Relaxed point defects in P4O3S6 (P21/m)

Each is one defect in a periodic cell, named by the atoms that it adds and removes. Nearby atoms may have rearranged, and its site needn't be the most stable one. Unless it was free, the lattice is the bulk crystal's, which may come from another functional.

Se in place of one P atom (O18P23S36Se, atomic moments summing to 0.7 μB), loosely relaxed in r2SCAN+rVV10:
78
Lattice="8.2711 0 -6.7553 0 12.1715 0 11.3889 0 6.9545" pbc="T T T"
S 7.983 3.046 -6.105
P 9.115 3.001 -4.598
S 10.075 7.425 -4.575
S 10.148 10.817 -4.626
O 8.805 1.796 -3.569
O 9.053 4.274 -3.642
P 9.338 9.15 -3.57
Se 12.08 2.802 -3.175
P 5.468 3.139 -3.149
O 5.998 7.9 -3.064
O 12.537 7.853 -2.993
O 12.573 10.341 -3.028
O 5.996 10.394 -3.045
S 4.715 1.413 -2.141
S 4.66 4.808 -2.098
P 5.738 9.138 -2.062
S 11.22 1.108 -2.029
P 9.196 1.581 -2.018
P 15.763 1.572 -2.012
P 15.755 4.525 -2.016
P 9.274 4.579 -2.046
P 12.283 9.113 -2.019
S 11.156 5.11 -1.739
S 3.705 9.126 -1.691
O 2.34 3.065 -1.575
S 10.252 9.155 -1.646
O 9.042 3.066 -1.454
S 16.809 9.186 -1.533
S 1.717 0.194 -1.359
O 15.47 3.048 -1.418
S 7.997 5.821 -1.366
S 1.624 5.915 -1.322
S 8.201 0.234 -1.151
S 14.792 0.189 -1.186
S 14.799 5.913 -1.184
S 6.828 9.119 -0.532
S 13.362 9.122 -0.477
S 6.296 3.031 0.66
S 12.823 3.09 0.704
S 4.927 11.897 1.319
S 4.785 6.177 1.404
S 11.413 6.287 1.507
S 17.981 6.299 1.501
S 11.432 12.01 1.461
S 17.958 12.023 1.53
S 2.819 2.696 1.603
O 4.177 9.059 1.593
O 10.745 9.152 1.711
O 17.289 9.158 1.747
S 9.414 3.059 1.829
S 15.946 3.128 1.879
P 7.384 3.044 2.195
P 13.912 3.09 2.238
P 3.863 7.6 2.22
P 3.929 10.548 2.171
S 8.399 7.464 2.273
S 14.955 7.451 2.294
P 10.457 7.683 2.323
P 17.013 7.678 2.338
P 10.465 10.631 2.299
S 14.946 10.845 2.322
S 8.408 10.856 2.255
P 17.005 10.628 2.357
O 7.127 1.795 3.186
O 13.667 1.831 3.218
O 7.101 4.288 3.187
O 13.627 4.325 3.237
P 14.178 9.138 3.342
P 7.628 9.167 3.297
P 10.32 3.052 3.757
O 10.826 7.922 3.876
O 10.84 10.415 3.855
S 9.55 1.356 4.795
P 14.043 1.6 4.77
P 13.996 4.549 4.793
S 9.54 4.749 4.785
P 10.57 9.177 4.855
S 11.662 9.184 6.386

Se in place of one P atom (O18P23S36Se, charge +1), relaxed in HSE06:
78
Lattice="8.2711 0 -6.7553 0 12.1715 0 11.3889 0 6.9545" pbc="T T T"
S 7.987 3.042 -6.159
P 9.021 3.043 -4.612
S 10.134 7.444 -4.58
S 10.128 10.805 -4.576
O 8.83 1.801 -3.62
O 8.826 4.282 -3.617
P 9.372 9.122 -3.538
P 5.418 3.047 -3.173
Se 12.056 3.046 -3.136
O 6.028 7.887 -3.075
O 6.026 10.372 -3.075
O 12.558 7.885 -2.997
O 12.554 10.37 -2.995
S 4.684 1.358 -2.138
P 2.635 1.57 -2.148
P 9.19 1.569 -2.076
P 2.631 4.514 -2.146
P 9.183 4.512 -2.073
S 4.68 4.732 -2.133
P 5.773 9.129 -2.088
S 11.243 1.29 -2.031
P 15.757 1.569 -1.995
P 15.755 4.513 -1.995
S 11.235 4.796 -2.028
P 12.312 9.126 -2.004
S 3.756 9.127 -1.7
S 10.287 9.122 -1.634
O 2.366 3.041 -1.546
O 8.949 3.039 -1.482
O 15.481 3.041 -1.403
S 1.699 0.191 -1.293
S 1.691 5.89 -1.292
S 8.326 0.162 -1.216
S 14.8 0.194 -1.157
S 8.31 5.913 -1.211
S 14.795 5.886 -1.157
S 6.867 9.131 -0.562
S 13.402 9.127 -0.482
S 6.216 3.04 0.719
S 12.768 3.042 0.761
S 4.847 6.264 1.385
S 11.414 6.274 1.424
S 4.837 11.996 1.389
S 11.407 11.985 1.425
S 17.97 6.281 1.492
S 17.962 11.981 1.491
O 4.196 9.129 1.619
S 2.761 3.049 1.655
O 10.742 9.129 1.664
O 17.3 9.13 1.741
S 9.349 3.042 1.828
S 15.888 3.046 1.883
P 7.341 3.041 2.229
S 8.424 7.442 2.245
P 3.909 7.663 2.214
P 3.904 10.593 2.217
S 8.42 10.811 2.247
P 13.872 3.043 2.28
S 14.979 7.439 2.315
P 10.47 7.661 2.264
P 17.024 7.662 2.337
P 10.467 10.595 2.265
P 17.021 10.597 2.337
S 14.975 10.812 2.319
O 7.08 1.803 3.217
O 7.08 4.279 3.217
O 13.629 1.802 3.267
O 13.626 4.282 3.268
P 7.668 9.125 3.283
P 14.227 9.124 3.352
P 10.276 3.043 3.729
O 10.861 7.887 3.803
O 10.859 10.369 3.804
S 9.532 1.352 4.759
S 9.529 4.732 4.76
P 10.611 9.128 4.794
S 8.591 9.125 5.181
S 11.701 9.128 6.319

Se in place of one P atom (O18P23S36Se, atomic moments summing to 0.7 μB), loosely relaxed in HSE06:
78
Lattice="8.2711 0 -6.7553 0 12.1715 0 11.3889 0 6.9545" pbc="T T T"
S 7.973 3.05 -6.073
P 9.106 3.004 -4.577
S 10.083 7.432 -4.574
S 10.15 10.804 -4.624
O 8.802 1.805 -3.552
O 9.051 4.27 -3.623
P 9.368 9.146 -3.567
Se 12.033 2.832 -3.16
P 5.433 3.132 -3.148
O 5.998 7.905 -3.086
O 5.996 10.386 -3.068
O 12.532 7.862 -3.01
O 12.567 10.338 -3.044
P 2.659 1.604 -2.171
S 4.708 1.418 -2.139
S 4.654 4.795 -2.102
P 5.749 9.137 -2.087
S 11.221 1.125 -2.041
P 9.203 1.587 -2.012
P 15.771 1.579 -2.004
P 15.761 4.519 -2.008
P 9.262 4.572 -2.035
P 12.292 9.115 -2.038
S 11.156 5.09 -1.746
S 3.727 9.127 -1.711
S 10.272 9.155 -1.658
O 2.351 3.063 -1.566
O 15.481 3.049 -1.414
O 9.056 3.065 -1.449
S 1.737 0.202 -1.338
S 8.022 5.814 -1.343
S 1.648 5.905 -1.302
S 14.817 0.198 -1.17
S 14.817 5.904 -1.173
S 8.225 0.245 -1.142
S 6.838 9.119 -0.563
S 13.372 9.125 -0.505
S 6.289 3.034 0.689
S 12.819 3.084 0.733
S 4.897 11.897 1.309
S 4.769 6.188 1.391
S 11.409 12.001 1.446
S 11.396 6.293 1.492
S 17.959 6.307 1.482
S 17.937 12.015 1.513
S 2.806 2.707 1.627
O 4.167 9.063 1.59
O 10.735 9.15 1.706
O 17.281 9.157 1.739
S 9.396 3.058 1.844
S 15.925 3.123 1.893
P 7.377 3.044 2.215
P 3.86 7.609 2.211
P 3.921 10.544 2.163
P 13.904 3.087 2.262
S 8.406 7.472 2.273
S 14.962 7.462 2.294
P 10.452 7.687 2.312
P 17.008 7.684 2.325
P 10.459 10.623 2.289
P 17 10.621 2.344
S 8.414 10.844 2.256
S 14.953 10.832 2.32
O 7.13 1.802 3.204
O 13.667 1.834 3.24
O 7.106 4.283 3.204
O 13.629 4.316 3.259
P 14.205 9.137 3.339
P 7.656 9.164 3.295
P 10.293 3.055 3.756
O 10.836 10.406 3.836
O 10.825 7.925 3.856
S 9.546 1.37 4.793
P 14.001 4.54 4.805
S 9.534 4.739 4.782
P 10.579 9.174 4.833
S 8.557 9.181 5.204
S 11.667 9.182 6.359

Se in place of one P atom (O18P23S36Se, charge -1), loosely relaxed in HSE06:
78
Lattice="8.2711 0 -6.7553 0 12.1715 0 11.3889 0 6.9545" pbc="T T T"
S 7.955 3.075 -6.009
S 10.165 10.789 -4.656
P 9.172 2.982 -4.559
S 10.066 7.415 -4.579
O 9.287 4.252 -3.654
P 9.355 9.142 -3.603
O 8.786 1.825 -3.504
Se 12.048 2.633 -3.256
P 5.463 3.173 -3.136
O 5.982 7.926 -3.093
O 12.571 10.306 -3.068
O 5.985 10.403 -3.063
O 12.529 7.841 -3.024
S 11.202 0.992 -2.073
S 4.705 1.451 -2.144
S 4.634 4.813 -2.086
P 12.272 9.091 -2.059
P 5.747 9.15 -2.084
P 9.237 1.622 -1.973
P 15.779 1.58 -2.009
P 15.767 4.516 -2.009
P 9.332 4.649 -2.022
S 3.722 9.139 -1.71
S 10.254 9.156 -1.695
O 2.315 3.064 -1.603
S 11.052 5.364 -1.567
S 7.714 5.597 -1.599
S 16.796 9.227 -1.52
S 1.734 0.197 -1.406
O 15.483 3.045 -1.418
O 9.203 3.091 -1.426
S 14.825 0.195 -1.179
S 14.834 5.906 -1.173
S 8.183 0.332 -1.076
S 6.837 9.122 -0.567
S 13.342 9.11 -0.516
S 6.314 3.036 0.682
S 12.849 3.124 0.691
S 4.946 11.826 1.271
S 4.752 6.154 1.381
S 17.952 6.33 1.474
S 11.418 11.987 1.461
S 17.924 12.044 1.527
S 2.787 2.423 1.564
S 11.422 6.287 1.613
O 4.157 9.021 1.573
O 17.272 9.181 1.74
O 10.75 9.142 1.763
S 9.416 3.067 1.855
S 15.949 3.169 1.899
P 3.933 10.509 2.137
P 7.39 3.045 2.208
P 13.921 3.112 2.228
P 3.844 7.569 2.203
S 8.415 7.475 2.319
S 14.954 7.481 2.287
P 17.003 7.704 2.32
P 10.462 10.623 2.316
P 16.993 10.642 2.35
S 8.416 10.842 2.253
S 14.944 10.847 2.322
P 10.465 7.685 2.389
O 7.158 1.799 3.198
O 13.682 1.849 3.197
O 7.12 4.281 3.204
O 13.623 4.331 3.233
P 7.653 9.177 3.311
P 14.199 9.151 3.342
P 10.315 3.056 3.762
O 10.802 7.956 3.938
O 10.817 10.434 3.872
P 14.047 1.618 4.743
S 9.555 1.377 4.8
P 13.985 4.544 4.784
S 9.54 4.729 4.794
P 10.551 9.219 4.887
S 13.003 5.904 5.625
S 11.64 9.252 6.412

Te in place of one P atom (O18P23S36Te, charge +1), loosely relaxed in r2SCAN+rVV10:
78
Lattice="8.2711 0 -6.7553 0 12.1715 0 11.3889 0 6.9545" pbc="T T T"
S 7.919 3.043 -6.163
P 9.015 3.04 -4.642
S 10.128 7.434 -4.577
S 10.123 10.815 -4.572
O 8.836 1.791 -3.645
O 8.834 4.287 -3.643
P 9.344 9.122 -3.532
P 5.443 3.047 -3.165
Te 12.231 3.054 -3.147
O 6.019 7.881 -3.05
O 6.017 10.378 -3.05
O 12.556 7.88 -2.964
O 12.553 10.375 -2.962
S 4.677 1.348 -2.135
P 9.171 1.555 -2.086
P 9.166 4.518 -2.083
S 4.672 4.741 -2.131
P 5.753 9.13 -2.061
S 11.205 1.192 -1.97
P 15.799 1.561 -2.009
P 15.797 4.521 -2.009
S 11.198 4.905 -1.96
P 12.294 9.126 -1.967
S 3.724 9.126 -1.682
O 2.331 3.041 -1.578
S 10.257 9.122 -1.607
O 8.938 3.036 -1.489
O 15.513 3.041 -1.416
S 1.666 0.18 -1.332
S 1.658 5.9 -1.33
S 8.218 0.178 -1.242
S 14.798 0.199 -1.186
S 8.208 5.892 -1.241
S 14.792 5.882 -1.189
S 6.839 9.13 -0.521
S 13.38 9.127 -0.434
S 6.257 3.039 0.688
S 12.798 3.043 0.703
S 4.869 6.254 1.417
S 11.423 6.265 1.445
S 4.86 12.005 1.419
S 11.419 11.995 1.446
S 2.732 3.048 1.527
S 17.982 6.27 1.512
S 17.977 11.991 1.512
O 4.209 9.128 1.636
O 10.748 9.129 1.679
S 9.418 3.041 1.798
O 17.304 9.13 1.751
S 15.922 3.046 1.864
P 7.406 3.041 2.195
P 13.894 3.043 2.239
S 8.413 7.43 2.248
P 3.911 7.658 2.24
P 3.906 10.597 2.242
S 14.968 7.428 2.315
P 10.469 7.655 2.283
P 10.467 10.602 2.283
S 8.41 10.824 2.251
S 14.964 10.826 2.316
P 17.022 7.656 2.351
P 17.019 10.603 2.351
O 7.135 1.798 3.189
O 13.632 1.794 3.223
O 7.135 4.284 3.188
O 13.629 4.291 3.224
P 7.637 9.126 3.286
P 14.194 9.126 3.349
P 10.339 3.044 3.726
O 10.854 7.88 3.833
O 10.852 10.376 3.833
S 9.58 1.341 4.761
P 14.007 1.564 4.778
P 14.003 4.519 4.779
S 9.577 4.745 4.763
P 10.596 9.128 4.827
S 8.564 9.126 5.203
S 11.682 9.129 6.362

Te in place of one P atom (O18P23S36Te, charge -1), loosely relaxed in r2SCAN+rVV10:
78
Lattice="8.2711 0 -6.7553 0 12.1715 0 11.3889 0 6.9545" pbc="T T T"
S 7.935 3.083 -6.008
S 10.195 10.844 -4.698
P 9.181 2.988 -4.57
S 10.018 7.447 -4.548
O 9.32 4.261 -3.658
P 9.329 9.227 -3.611
O 8.788 1.828 -3.508
Te 12.229 2.694 -3.176
P 5.475 3.174 -3.137
O 5.975 7.91 -3.102
O 12.604 10.332 -3.083
O 12.496 7.856 -2.979
O 5.977 10.399 -3.039
S 4.682 1.437 -2.146
S 4.596 4.811 -2.086
P 5.734 9.127 -2.074
P 9.195 1.617 -1.957
P 15.856 1.56 -2.031
P 15.805 4.511 -2.018
P 9.251 4.662 -2.019
P 12.261 9.143 -2.042
S 11.151 0.939 -1.948
S 7.57 5.55 -1.685
S 3.699 9.109 -1.695
S 10.233 9.27 -1.687
O 2.253 3.043 -1.639
S 10.888 5.495 -1.461
S 16.767 9.182 -1.509
O 15.53 3.027 -1.432
O 9.176 3.097 -1.411
S 14.885 0.17 -1.214
S 14.818 5.883 -1.195
S 8.067 0.343 -1.103
S 6.834 9.073 -0.557
S 13.328 9.158 -0.49
S 12.844 3.116 0.638
S 6.37 3.04 0.659
S 5.009 11.794 1.215
S 17.948 6.334 1.444
S 2.787 2.435 1.508
S 4.702 6.102 1.464
S 11.424 11.996 1.496
O 4.163 8.997 1.577
S 17.934 12.067 1.564
S 11.539 6.285 1.683
O 17.264 9.194 1.733
S 9.504 3.104 1.828
O 10.791 9.135 1.788
S 15.957 3.174 1.871
P 3.966 10.51 2.109
P 7.469 3.043 2.178
P 13.92 3.103 2.184
P 3.809 7.561 2.246
S 8.408 10.806 2.244
S 8.465 7.419 2.308
S 14.931 7.473 2.267
P 16.99 7.704 2.302
P 10.467 10.617 2.34
S 14.926 10.867 2.334
P 10.519 7.669 2.419
P 16.986 10.656 2.367
O 13.667 1.829 3.146
O 7.263 1.778 3.161
O 7.17 4.276 3.183
O 13.593 4.324 3.189
P 7.638 9.117 3.295
P 14.167 9.149 3.343
P 10.388 3.082 3.764
O 10.801 10.435 3.909
O 10.822 7.947 3.98
P 14.015 1.595 4.706
S 9.643 1.374 4.801
P 13.941 4.531 4.755
S 9.584 4.756 4.811
P 10.536 9.213 4.927
S 13.077 0.165 5.495
S 12.94 5.889 5.592
S 11.621 9.26 6.462

Te in place of one P atom (O18P23S36Te, charge -3), loosely relaxed in r2SCAN+rVV10:
78
Lattice="8.2711 0 -6.7553 0 12.1715 0 11.3889 0 6.9545" pbc="T T T"
Te 9.403 1.881 -5.8
S 7.194 2.741 -5.577
S 6.849 6.158 -5.436
S 10.971 3.536 -5.099
P 5.768 7.453 -4.633
S 10.197 7.28 -4.488
P 11.979 10.652 -4.454
S 9.907 10.694 -4.379
P 6.599 2.853 -3.5
P 9.342 8.883 -3.398
O 8.555 4.479 -3.336
O 6.067 10.255 -3.212
P 11.757 3.168 -3.141
O 6.128 7.78 -3.091
O 7.872 1.813 -2.991
O 12.624 7.95 -2.963
O 12.448 10.43 -2.92
S 5.198 1.148 -2.721
P 3.19 1.518 -2.565
S 10.809 1.434 -2.352
P 5.8 9.052 -2.161
P 15.666 1.644 -2.085
P 2.77 4.453 -2.099
P 15.648 4.578 -2.069
P 9.025 4.685 -1.944
S 11.135 4.784 -1.93
S 4.561 5.154 -1.949
P 12.296 9.151 -1.946
S 3.777 8.967 -1.814
S 2.299 12.162 -1.8
P 8.825 1.757 -1.743
O 2.868 2.827 -1.733
O 15.325 3.102 -1.508
S 10.302 8.974 -1.495
S 16.926 9.081 -1.464
S 14.735 0.223 -1.268
S 14.692 5.992 -1.275
O 8.803 3.225 -1.145
S 8.326 6.084 -0.817
S 6.817 9.227 -0.589
S 8.394 0.337 -0.539
S 13.431 9.21 -0.443
S 6.154 3.146 0.629
S 12.647 3.205 0.79
S 17.941 11.743 1.227
S 4.994 6.43 1.349
S 11.502 6.329 1.446
S 4.534 12.109 1.449
S 15.874 3.69 1.587
S 11.48 12.066 1.591
O 17.355 8.92 1.661
O 4.08 9.212 1.666
O 10.802 9.192 1.741
S 9.343 3.172 1.816
P 7.284 3.123 2.125
P 14.041 3.285 2.124
S 15.093 7.189 2.244
P 3.949 7.698 2.244
P 17.042 10.405 2.188
S 15.002 10.608 2.178
S 8.471 7.472 2.269
P 10.538 7.691 2.297
P 10.533 10.654 2.38
S 8.462 10.851 2.389
O 14.001 1.851 2.94
O 7.046 1.852 3.11
O 7.018 4.366 3.13
P 14.278 8.884 3.213
O 13.602 4.286 3.319
P 7.726 9.12 3.379
P 10.261 3.156 3.735
O 10.912 7.883 3.856
O 10.913 10.377 3.927
S 9.453 1.449 4.749
S 9.428 4.799 4.819
P 10.687 9.099 4.885
S 12.668 5.235 5.826
S 11.821 9.052 6.378

Te in place of one P atom (O18P23S36Te, charge -2, atomic moments summing to 0.6 μB), relaxed in r2SCAN+rVV10:
78
Lattice="8.2711 0 -6.7553 0 12.1715 0 11.3889 0 6.9545" pbc="T T T"
S 6.671 6.261 -5.381
Te 9.246 2.092 -5.246
P 5.705 7.667 -4.593
S 10.255 7.189 -4.519
P 11.985 10.599 -4.445
S 9.917 10.6 -4.338
P 5.635 3.129 -3.459
O 8.551 4.366 -3.439
P 9.368 8.758 -3.395
O 6.079 10.454 -3.158
O 6.071 7.964 -3.051
P 11.848 3.138 -3.027
O 12.698 7.871 -3.025
O 7.88 1.411 -2.917
O 12.467 10.344 -2.922
S 4.921 1.394 -2.394
S 10.893 1.399 -2.286
P 2.868 1.58 -2.318
P 2.79 4.514 -2.267
S 4.832 4.775 -2.324
P 15.684 1.563 -2.117
P 5.823 9.246 -2.103
P 8.949 4.539 -2.023
P 15.637 4.51 -2.045
P 12.341 9.043 -1.977
S 11.068 4.738 -1.894
P 8.789 1.589 -1.744
O 2.555 3.028 -1.671
S 3.792 9.225 -1.723
S 1.956 0.155 -1.484
O 15.373 3.018 -1.484
S 10.358 8.797 -1.51
S 16.901 9.018 -1.458
S 1.847 5.878 -1.373
S 14.753 0.14 -1.31
O 8.75 3.12 -1.218
S 14.674 5.872 -1.172
S 8.204 5.973 -0.941
S 6.881 9.349 -0.564
S 13.474 9.1 -0.471
S 8.574 0.342 -0.286
S 19.227 3.274 0.411
S 6.182 3.118 0.626
S 12.748 3.049 0.67
S 5.083 6.434 1.253
S 17.907 11.984 1.286
S 11.51 6.268 1.478
S 4.518 12.076 1.48
S 15.939 3.136 1.645
O 4.09 9.175 1.638
S 11.573 11.965 1.638
S 2.976 3.454 1.71
O 17.35 9.128 1.707
S 9.345 3.151 1.824
O 10.839 9.12 1.778
P 7.289 3.093 2.129
P 13.938 3.076 2.128
P 3.999 7.652 2.186
P 17.044 10.619 2.249
S 14.987 10.816 2.246
S 8.485 7.422 2.268
S 15.031 7.439 2.337
P 10.544 7.63 2.332
P 10.566 10.586 2.407
S 8.498 10.801 2.385
O 7.044 1.814 3.095
O 13.76 1.812 3.118
O 7.004 4.316 3.159
O 13.697 4.302 3.158
P 14.238 9.143 3.332
P 7.734 9.083 3.364
P 10.227 3.113 3.752
O 10.913 7.823 3.897
O 10.91 10.316 3.965
S 9.461 1.367 4.717
S 9.404 4.776 4.813
P 10.659 9.044 4.919
S 11.772 9.026 6.435

Te in place of one P atom (O18P23S36Te, atomic moments summing to 0.6 μB), loosely relaxed in r2SCAN+rVV10:
78
Lattice="8.2711 0 -6.7553 0 12.1715 0 11.3889 0 6.9545" pbc="T T T"
S 7.856 3.052 -6.113
P 9.134 3.132 -4.714
S 10.193 7.443 -4.586
P 5.624 7.64 -4.593
S 10.025 10.828 -4.455
P 12.081 10.703 -4.414
O 9.131 1.84 -3.727
O 8.822 4.317 -3.646
P 9.339 9.056 -3.485
P 5.476 2.957 -3.16
Te 12.127 2.857 -3.144
O 5.994 10.364 -3.056
O 5.999 7.872 -3.037
O 12.601 7.944 -2.98
O 12.496 10.429 -2.883
S 4.694 4.673 -2.155
S 4.641 1.298 -2.116
P 9.172 1.54 -2.128
P 9.194 4.5 -2.096
P 5.736 9.125 -2.055
P 15.825 1.566 -2.038
P 15.804 4.518 -2.023
S 11.238 4.785 -1.949
P 12.288 9.135 -1.937
S 3.706 9.13 -1.679
S 11.076 1.067 -1.617
O 2.297 3.028 -1.648
S 10.259 9.043 -1.563
S 7.946 0.248 -1.51
O 8.883 3.024 -1.537
S 16.819 9.072 -1.523
O 15.537 3.037 -1.432
S 14.857 0.179 -1.211
S 8.245 5.886 -1.233
S 14.826 5.888 -1.184
S 6.819 9.162 -0.518
S 13.386 9.123 -0.409
S 12.864 3.004 0.648
S 6.294 3.061 0.665
S 4.982 6.453 1.33
S 2.747 3.475 1.354
S 4.69 0.006 1.549
S 17.966 6.249 1.531
S 11.448 6.258 1.468
S 11.409 11.981 1.524
S 17.971 11.974 1.511
O 10.752 9.113 1.721
O 4.18 9.278 1.672
S 9.439 3.065 1.79
O 17.295 9.113 1.755
S 15.974 2.959 1.858
P 13.941 2.994 2.191
P 7.416 3.056 2.176
P 3.964 7.764 2.214
S 8.425 7.4 2.259
S 14.958 7.417 2.325
P 10.48 7.632 2.309
P 10.456 10.58 2.332
P 17.011 10.591 2.346
S 8.398 10.788 2.284
S 14.954 10.814 2.308
O 7.168 1.801 3.164
O 13.639 1.755 3.182
O 7.148 4.294 3.177
O 13.681 4.262 3.157
P 7.635 9.08 3.308
P 14.184 9.12 3.35
P 10.364 3.06 3.714
O 10.852 7.853 3.865
O 10.827 10.345 3.885
S 9.605 1.352 4.742
P 13.982 1.544 4.747
P 14.025 4.491 4.717
S 9.586 4.748 4.758
P 10.581 9.089 4.867
S 13.078 5.904 5.523
S 13.004 0.172 5.585
S 11.671 9.09 6.399

Te in place of one P atom (O18P23S36Te, charge +1), loosely relaxed in HSE06:
78
Lattice="8.2711 0 -6.7553 0 12.1715 0 11.3889 0 6.9545" pbc="T T T"
S 7.908 3.041 -6.128
P 9.009 3.041 -4.62
S 10.13 7.444 -4.575
S 10.125 10.805 -4.571
O 8.842 1.799 -3.625
O 8.838 4.281 -3.623
P 9.368 9.122 -3.532
P 5.419 3.046 -3.166
Te 12.214 3.057 -3.157
O 6.017 7.888 -3.073
O 6.015 10.371 -3.073
O 12.553 7.886 -2.982
O 12.55 10.368 -2.981
S 4.672 1.359 -2.137
P 9.177 1.563 -2.075
P 9.169 4.514 -2.072
S 4.667 4.729 -2.134
P 5.76 9.129 -2.087
S 11.211 1.221 -1.976
P 15.81 1.568 -1.999
P 15.807 4.513 -2
S 11.199 4.879 -1.968
P 12.302 9.126 -1.989
S 3.743 9.126 -1.706
O 2.342 3.041 -1.569
S 10.276 9.122 -1.624
O 8.952 3.037 -1.484
O 15.527 3.041 -1.41
S 1.682 0.191 -1.318
S 1.674 5.889 -1.316
S 8.233 0.192 -1.229
S 14.825 0.208 -1.171
S 8.218 5.88 -1.227
S 14.817 5.871 -1.173
S 6.851 9.13 -0.558
S 13.393 9.127 -0.468
S 6.239 3.039 0.729
S 12.785 3.042 0.739
S 4.848 6.264 1.407
S 11.405 6.276 1.431
S 4.84 11.994 1.408
S 11.398 11.983 1.432
S 17.966 6.282 1.496
S 17.959 11.98 1.496
S 2.718 3.051 1.56
O 4.198 9.128 1.631
O 10.736 9.129 1.673
O 17.294 9.13 1.742
S 9.398 3.043 1.811
S 15.901 3.046 1.881
P 7.396 3.041 2.22
P 3.903 7.665 2.231
P 3.898 10.59 2.232
P 13.884 3.043 2.264
S 8.416 7.441 2.25
S 14.972 7.443 2.316
P 10.462 7.662 2.272
P 17.017 7.663 2.338
P 10.459 10.594 2.273
P 17.013 10.596 2.338
S 8.412 10.811 2.253
S 14.967 10.81 2.318
O 7.139 1.803 3.21
O 13.631 1.8 3.246
O 7.139 4.279 3.209
O 13.627 4.284 3.247
P 7.661 9.125 3.288
P 14.208 9.125 3.348
P 10.311 3.044 3.724
O 10.852 7.887 3.812
O 10.85 10.369 3.813
S 9.581 1.35 4.761
P 14.012 1.57 4.79
P 14.007 4.513 4.791
S 9.577 4.736 4.763
P 10.605 9.128 4.804
S 8.584 9.124 5.187
S 11.695 9.128 6.328

Te in place of one P atom (O18P23S36Te, atomic moments summing to 0.6 μB), loosely relaxed in HSE06:
78
Lattice="8.2711 0 -6.7553 0 12.1715 0 11.3889 0 6.9545" pbc="T T T"
S 7.84 3.033 -6.071
P 9.121 3.123 -4.689
S 10.19 7.45 -4.579
S 10.038 10.814 -4.465
O 9.128 1.841 -3.705
O 8.826 4.307 -3.629
P 9.364 9.062 -3.488
Te 12.085 2.855 -3.16
P 5.451 2.97 -3.155
O 5.999 7.881 -3.06
O 5.991 10.36 -3.083
O 12.596 7.945 -3.001
O 12.505 10.419 -2.915
S 4.64 1.316 -2.115
P 9.18 1.544 -2.115
P 9.2 4.494 -2.087
S 4.688 4.673 -2.149
P 5.744 9.13 -2.083
P 15.828 1.572 -2.027
P 15.81 4.511 -2.011
S 11.243 4.754 -1.966
P 12.299 9.137 -1.967
S 3.725 9.132 -1.701
S 11.102 1.102 -1.626
O 2.312 3.034 -1.63
S 10.282 9.054 -1.586
S 7.954 0.261 -1.49
O 8.901 3.025 -1.53
O 15.543 3.036 -1.425
S 14.873 0.187 -1.2
S 8.261 5.876 -1.226
S 14.846 5.878 -1.167
S 6.83 9.162 -0.556
S 13.398 9.127 -0.449
S 12.853 3.01 0.686
S 6.283 3.059 0.701
S 4.956 6.449 1.318
S 2.739 3.454 1.398
S 11.428 6.273 1.45
S 17.95 6.256 1.521
S 11.394 11.974 1.508
S 17.948 11.96 1.485
S 4.685 12.158 1.527
O 10.743 9.118 1.717
O 17.281 9.108 1.744
O 4.169 9.263 1.659
S 9.422 3.064 1.811
S 15.953 2.969 1.881
P 13.929 3.003 2.222
P 7.409 3.056 2.202
P 3.953 7.76 2.203
S 8.427 7.418 2.258
S 14.96 7.424 2.327
P 10.472 7.643 2.298
P 10.453 10.578 2.325
P 17.002 10.58 2.328
P 3.814 10.687 2.316
S 8.406 10.782 2.288
S 14.954 10.798 2.302
P 17.007 7.644 2.351
O 7.167 1.808 3.185
O 13.637 1.772 3.21
O 7.152 4.288 3.199
O 13.676 4.263 3.186
P 7.659 9.086 3.307
P 14.207 9.117 3.347
P 10.336 3.059 3.718
O 10.848 7.86 3.845
O 10.827 10.34 3.869
S 9.599 1.36 4.743
P 14.028 4.491 4.735
P 13.988 1.556 4.765
S 9.582 4.737 4.762
P 10.587 9.089 4.845
S 8.565 9.072 5.214
S 13.022 0.189 5.605
S 13.093 5.897 5.551
S 11.678 9.084 6.368

Te in place of one P atom (O18P23S36Te, charge -1), relaxed in HSE06:
78
Lattice="8.2711 0 -6.7553 0 12.1715 0 11.3889 0 6.9545" pbc="T T T"
S 7.922 3.095 -5.973
S 10.195 10.828 -4.695
P 9.172 2.992 -4.549
S 10.025 7.453 -4.541
O 9.327 4.256 -3.637
P 9.359 9.221 -3.603
O 8.788 1.836 -3.493
Te 12.204 2.694 -3.179
P 5.449 3.165 -3.132
O 5.977 7.915 -3.13
O 12.602 10.326 -3.105
O 5.978 10.389 -3.062
O 12.496 7.863 -2.998
S 4.678 1.44 -2.148
S 4.596 4.796 -2.083
P 5.744 9.121 -2.101
P 12.274 9.144 -2.065
S 11.145 0.946 -1.962
P 9.201 1.627 -1.952
P 15.861 1.573 -2.016
P 15.808 4.51 -2.003
P 9.251 4.657 -2.013
S 7.57 5.525 -1.683
S 3.721 9.106 -1.716
S 10.259 9.267 -1.696
O 2.273 3.041 -1.624
S 10.886 5.478 -1.464
S 16.785 9.177 -1.532
O 15.539 3.033 -1.421
O 9.189 3.1 -1.41
S 14.907 0.183 -1.195
S 14.834 5.879 -1.178
S 8.087 0.358 -1.094
S 6.846 9.065 -0.593
S 13.348 9.166 -0.526
S 6.36 3.046 0.695
S 12.84 3.113 0.674
S 4.983 11.782 1.198
S 4.689 6.115 1.448
S 17.927 6.35 1.416
S 2.767 2.437 1.529
S 11.398 11.988 1.48
O 4.151 8.995 1.57
S 17.917 12.058 1.551
S 11.526 6.298 1.66
O 17.252 9.197 1.722
S 9.482 3.109 1.85
O 10.78 9.136 1.779
S 15.94 3.159 1.896
P 3.955 10.501 2.098
P 7.458 3.049 2.205
P 13.913 3.099 2.213
P 3.805 7.567 2.237
S 8.408 10.79 2.24
S 8.473 7.429 2.302
S 14.934 7.491 2.264
P 16.983 7.713 2.283
P 10.457 10.611 2.327
S 14.931 10.856 2.34
P 10.517 7.676 2.404
P 16.981 10.65 2.356
O 7.259 1.791 3.187
O 13.666 1.832 3.173
O 7.168 4.275 3.208
O 13.599 4.314 3.216
P 7.662 9.112 3.29
P 14.188 9.149 3.343
P 10.362 3.089 3.767
O 10.796 10.429 3.888
O 10.827 7.953 3.956
P 14.021 1.599 4.724
S 9.637 1.392 4.802
P 13.953 4.522 4.771
S 9.576 4.751 4.812
P 10.543 9.211 4.901
S 13.092 0.174 5.516
S 12.966 5.879 5.612
S 11.623 9.262 6.431
